Relaxed surfaces of Ba3SbBO3 (P63/mmc)

Miller indices refer to the conventional cell with roughly a = 5.6 Å, c = 14.9 Å. A slab's termination, or an adsorbate's site, needn't be the most stable one. Unless it was free, the lattice is the bulk crystal's, which may come from another functional.

A (11-28) slab (14 B, 42 Ba, 42 O and 14 Sb atoms), relaxed in r2SCAN:
112
Lattice="9.689 0 0 0 26.7454 0 0 0 26.3126" pbc="T T F"
O 2.683 4.679 8.165
O 7.005 18.052 8.165
Ba 6.189 13.351 8.573
Ba 3.5 26.724 8.573
Ba 4.937 3.582 8.695
B 1.919 3.684 8.729
Sb 4.61 10.395 8.712
Ba 4.752 16.954 8.695
B 7.77 17.057 8.729
Sb 5.079 23.767 8.712
Ba 2.843 7.145 8.763
Ba 6.846 20.517 8.763
O 0.586 3.78 9.017
O 9.103 17.153 9.017
O 2.583 2.473 9.088
O 7.106 15.845 9.088
O 7.243 2.457 9.586
O 2.446 15.83 9.586
Ba 1.576 11.171 9.99
Ba 8.113 24.544 9.99
O 5.18 1.312 10.06
B 6.582 1.375 10.137
Ba 0.037 1.466 10.082
B 3.107 14.748 10.137
O 4.509 14.685 10.06
Ba 9.652 14.839 10.082
Ba 8.39 4.913 10.198
Sb 9.652 8.107 10.221
Ba 1.299 18.286 10.198
Sb 0.037 21.48 10.221
O 7.282 0.35 10.75
O 2.407 13.722 10.75
O 7.298 13.353 10.876
O 2.391 26.726 10.876
Ba 6.418 8.938 11.255
Ba 3.271 22.311 11.255
Sb 4.847 5.634 11.489
Sb 4.842 19.007 11.489
B 7.997 12.366 11.589
O 9.382 12.409 11.58
B 1.692 25.738 11.589
O 0.307 25.782 11.58
Ba 4.751 12.318 11.769
Ba 4.938 25.691 11.769
Ba 3.25 2.396 11.885
Ba 6.439 15.769 11.885
O 7.296 11.384 12.263
O 2.393 24.757 12.263
O 2.44 11.046 12.507
O 7.249 24.419 12.507
Ba 1.546 6.596 12.971
Ba 8.143 19.969 12.971
Sb 0 3.346 13.156
B 3.138 10.032 13.156
O 4.526 10.032 13.156
Ba 9.537 10.032 13.156
Sb 0 16.718 13.156
Ba 0.152 23.405 13.156
O 5.163 23.405 13.156
B 6.551 23.405 13.156
Ba 8.143 0.095 13.341
Ba 1.546 13.468 13.341
O 2.44 9.018 13.805
O 7.249 22.39 13.805
O 7.296 8.679 14.05
O 2.393 22.052 14.05
Ba 6.439 4.295 14.427
Ba 3.25 17.667 14.427
Ba 4.751 7.745 14.543
Ba 4.938 21.118 14.543
B 7.997 7.698 14.723
O 9.382 7.655 14.732
O 0.307 21.027 14.732
B 1.692 21.071 14.723
Sb 4.842 1.057 14.823
Sb 4.847 14.43 14.823
Ba 6.418 11.125 15.058
Ba 3.271 24.498 15.058
O 7.298 6.71 15.436
O 2.391 20.083 15.436
O 2.407 6.341 15.563
O 7.282 19.714 15.563
Ba 1.299 1.778 16.115
Sb 9.652 11.957 16.092
Ba 8.39 15.151 16.115
Sb 0.037 25.33 16.092
Ba 9.652 5.225 16.231
B 3.107 5.316 16.175
Ba 0.037 18.598 16.231
B 6.582 18.688 16.175
O 4.509 5.379 16.253
Ba 1.576 8.892 16.322
O 5.18 18.752 16.253
Ba 8.113 22.265 16.322
O 2.446 4.234 16.726
O 7.243 17.606 16.726
O 7.106 4.218 17.225
O 2.583 17.591 17.225
O 9.103 2.911 17.295
O 0.586 16.284 17.295
Ba 2.843 12.919 17.55
Ba 6.846 26.292 17.55
B 7.77 3.007 17.583
Ba 4.752 3.109 17.618
Sb 4.61 9.669 17.601
B 1.919 16.38 17.583
Ba 4.937 16.482 17.618
Sb 5.079 23.042 17.601
Ba 6.189 6.712 17.74
Ba 3.5 20.085 17.74
O 7.005 2.012 18.148
O 2.683 15.385 18.148

A (0001) slab (2 B, 6 Ba, 6 O and 2 Sb atoms), relaxed in r2SCAN with the first 7 atoms held:
16
Lattice="5.5939 0 0 -2.797 4.8445 0 0 0 28.3967" pbc="T T F"
Sb 0 0 11.563
Ba 2.797 1.615 13.171
Ba 0 0 15.225
O -1.205 2.534 15.225
O 1.205 2.534 15.225
B 0 3.23 15.225
O 0 4.621 15.225
Ba 0 0 7.597
O 2.797 0.234 7.972
B 2.797 1.615 7.982
O 1.601 2.305 7.972
O 3.993 2.305 7.972
Ba 0 3.23 9.697
Ba 2.797 1.615 17.168
Sb 0 0 19.051
Ba 0 3.23 20.365

A (10-12) slab (6 B, 18 Ba, 18 O and 6 Sb atoms), relaxed in r2SCAN:
48
Lattice="5.5939 0 0 0 17.5648 0 0 0 27.9223" pbc="T T F"
O 2.797 2.748 7.932
Ba 0 3.257 8.096
Ba 0 9.054 8.456
B 2.797 2.124 9.135
Ba 0 17.065 9.55
O 1.578 1.791 9.781
O 4.016 1.791 9.781
Sb 0 6.138 9.964
O 1.573 10.253 9.959
O 4.021 10.253 9.959
Sb 2.797 14.898 9.958
Ba 0 12.621 10.352
B 2.797 9.947 10.557
Ba 0 2.983 11.762
O 2.797 9.288 11.783
Ba 2.797 0.413 11.923
O 0 0.26 12.078
Ba 2.797 6.541 12.078
Ba 0 9.158 12.089
B 0 17.07 13.253
Ba 2.797 14.471 13.444
O 1.205 16.698 13.832
O 4.389 16.698 13.832
Sb 2.797 3.438 13.961
Sb 0 12.22 13.961
O 1.205 7.742 14.091
O 4.389 7.742 14.091
Ba 2.797 9.97 14.478
B 0 7.371 14.67
Ba 2.797 0.334 15.844
O 0 6.616 15.844
Ba 0 15.282 15.834
Ba 2.797 6.462 15.999
O 2.797 15.152 16.139
Ba 0 3.892 16.161
B 2.797 14.493 17.366
Ba 0 11.819 17.57
Sb 0 0.738 17.958
Sb 2.797 9.542 17.964
O 1.573 14.188 17.964
O 4.021 14.188 17.964
O 1.578 5.084 18.142
O 4.016 5.084 18.142
Ba 0 7.376 18.372
B 2.797 4.751 18.787
Ba 0 15.386 19.467
Ba 0 3.619 19.827
O 2.797 4.128 19.99

A (11-24) slab (10 B, 30 Ba, 30 O and 10 Sb atoms), relaxed in r2SCAN:
80
Lattice="9.689 0 0 0 18.434 0 0 0 26.6443" pbc="T T F"
O 2.838 7.47 7.93
O 6.851 16.687 7.93
Ba 7.455 0.63 8.093
Ba 2.234 9.847 8.093
Sb 0.277 2.528 8.995
Ba 5.049 6.907 9.043
B 2.052 7.056 8.988
Sb 9.412 11.745 8.995
Ba 4.64 16.124 9.043
B 7.637 16.273 8.988
O 0.843 7.654 9.25
O 8.846 16.871 9.25
O 2.595 6.123 9.876
O 7.093 15.34 9.876
Ba 3.279 3.581 9.982
Ba 6.41 12.798 9.982
Ba 8.384 8.697 10.159
Ba 1.305 17.914 10.159
O 7.269 6.277 10.339
O 2.42 15.494 10.339
Sb 5.001 0.651 10.898
Ba 0.053 5.359 10.866
Sb 4.688 9.868 10.898
Ba 9.636 14.576 10.866
O 5.201 5.352 11.141
O 4.488 14.569 11.141
B 6.598 5.419 11.192
B 3.091 14.636 11.192
Ba 8.257 2.044 12.105
O 7.284 4.613 12.084
Ba 1.432 11.261 12.105
O 2.405 13.83 12.084
O 2.444 4.359 12.366
Ba 3.2 6.938 12.43
O 7.245 13.576 12.366
Ba 6.489 16.155 12.43
O 0.349 3.64 13.322
B 1.727 3.64 13.322
Ba 5.01 3.64 13.322
Sb 0 8.249 13.322
Ba 4.679 12.857 13.322
B 7.962 12.857 13.322
O 9.339 12.857 13.322
Sb 0 17.466 13.322
Ba 3.2 0.343 14.215
Ba 6.489 9.56 14.215
O 2.444 2.922 14.278
O 7.245 12.139 14.278
Ba 8.257 5.237 14.539
Ba 1.432 14.454 14.539
O 7.284 2.668 14.561
O 2.405 11.885 14.561
O 5.201 1.929 15.503
B 6.598 1.862 15.452
B 3.091 11.079 15.452
O 4.488 11.146 15.503
Sb 5.001 6.63 15.746
Sb 4.688 15.847 15.746
Ba 0.053 1.922 15.779
Ba 9.636 11.139 15.779
O 7.269 1.004 16.305
O 2.42 10.221 16.305
Ba 1.305 7.801 16.485
Ba 8.384 17.018 16.485
Ba 3.279 3.7 16.662
Ba 6.41 12.917 16.662
O 2.595 1.158 16.768
O 7.093 10.375 16.768
O 8.846 8.844 17.394
O 0.843 18.061 17.394
Ba 5.049 0.374 17.601
Sb 0.277 4.753 17.65
Ba 4.64 9.591 17.601
Sb 9.412 13.97 17.65
B 2.052 0.225 17.657
B 7.637 9.442 17.657
Ba 7.455 6.651 18.551
Ba 2.234 15.868 18.551
O 6.851 9.028 18.714
O 2.838 18.245 18.714

A (10-13) slab (6 B, 18 Ba, 18 O and 6 Sb atoms), relaxed in r2SCAN with the first 21 atoms held:
48
Lattice="5.5939 0 0 2.797 20.6365 0 0 0 26.4181" pbc="T T F"
Ba 5.594 19.825 11.339
O 1.592 9.428 11.419
O 4.002 9.428 11.419
O 2.797 19.667 11.498
Ba 5.594 1.784 11.639
B 2.797 8.938 11.913
Ba 5.594 11.534 12.213
Sb 2.797 13.813 12.199
Ba 5.594 16.092 12.186
B 2.797 18.688 12.486
Ba 2.797 5.205 12.759
O 2.797 7.959 12.9
O 4.002 18.198 12.98
O 7.186 18.198 12.98
Ba 5.594 7.801 13.059
Sb 2.797 1.789 13.919
Ba 2.797 16.413 14.779
O 1.205 6.016 14.858
O 4.389 6.016 14.858
O 5.594 16.256 14.938
Ba 5.594 19.009 15.079
O 2.797 2.39 7.953
Ba 5.594 2.853 8.166
O 4.381 13.007 8.405
O 6.807 13.007 8.405
Ba 2.797 15.014 8.483
B 5.594 12.448 8.672
Ba 2.797 19.483 8.824
Sb 5.594 17.429 8.863
B 2.797 1.557 9.022
O 5.594 11.157 9.33
Ba 5.594 8.629 9.544
O 1.579 1.116 9.598
O 4.015 1.116 9.598
Ba 2.797 11.443 9.586
Sb 5.594 5.295 10.607
B 5.594 5.461 15.298
Ba 2.797 8.401 15.497
Sb 5.594 10.427 15.599
Ba 2.797 12.82 15.682
Ba 5.594 1.579 15.972
B 5.594 15.408 16.045
O 5.594 4.373 16.167
Ba 2.797 4.475 16.264
O 4.372 15.002 16.591
O 6.816 15.002 16.591
Sb 2.797 19.078 17.218
Ba 2.797 15.997 18.3

A (0001) slab (6 B, 18 Ba, 18 O and 6 Sb atoms), relaxed in r2SCAN with the first 21 atoms held:
48
Lattice="9.689 0 0 4.8445 8.3909 0 0 0 30.4508" pbc="T T F"
Ba 0 0 13.171
B 3.23 0 13.171
O 4.621 0 13.171
O 2.534 1.205 13.171
O 7.379 1.592 13.171
Ba 4.844 2.797 13.171
B 8.074 2.797 13.171
O 9.465 2.797 13.171
O 7.379 4.002 13.171
O 2.534 4.389 13.171
B 3.23 5.594 13.171
O 4.621 5.594 13.171
Ba 9.689 5.594 13.171
O 12.223 6.799 13.171
O 7.379 7.186 13.171
Ba 6.459 0 15.225
Ba 1.615 2.797 15.225
Ba 6.459 5.594 15.225
Sb 0 0 16.834
Sb 4.844 2.797 16.834
Sb 9.689 5.594 16.834
Ba 3.23 0 8.196
Ba 8.074 2.797 8.196
Sb 0.098 0.17 9.542
Sb 4.943 2.627 9.542
Sb 9.493 5.594 9.542
Ba 1.677 2.905 11.079
Ba 6.334 5.594 11.079
Ba 11.366 8.283 11.079
Ba 3.23 0 18.363
Ba 8.074 2.797 18.363
Ba 3.23 5.594 18.418
O 7.213 1.092 20.235
O 2.369 1.705 20.235
O 9.981 2.904 20.235
O 7.028 4.395 20.235
O 7.028 6.793 20.235
O 9.981 8.284 20.235
Ba 0.126 0.218 20.427
Ba 4.97 2.579 20.427
B 1.658 2.872 20.359
B 6.373 5.594 20.359
Ba 9.438 5.594 20.427
B 11.347 8.316 20.359
O 2.346 4.063 20.665
O 4.998 5.594 20.665
O 12.035 7.125 20.665
Ba 3.23 5.594 22.289
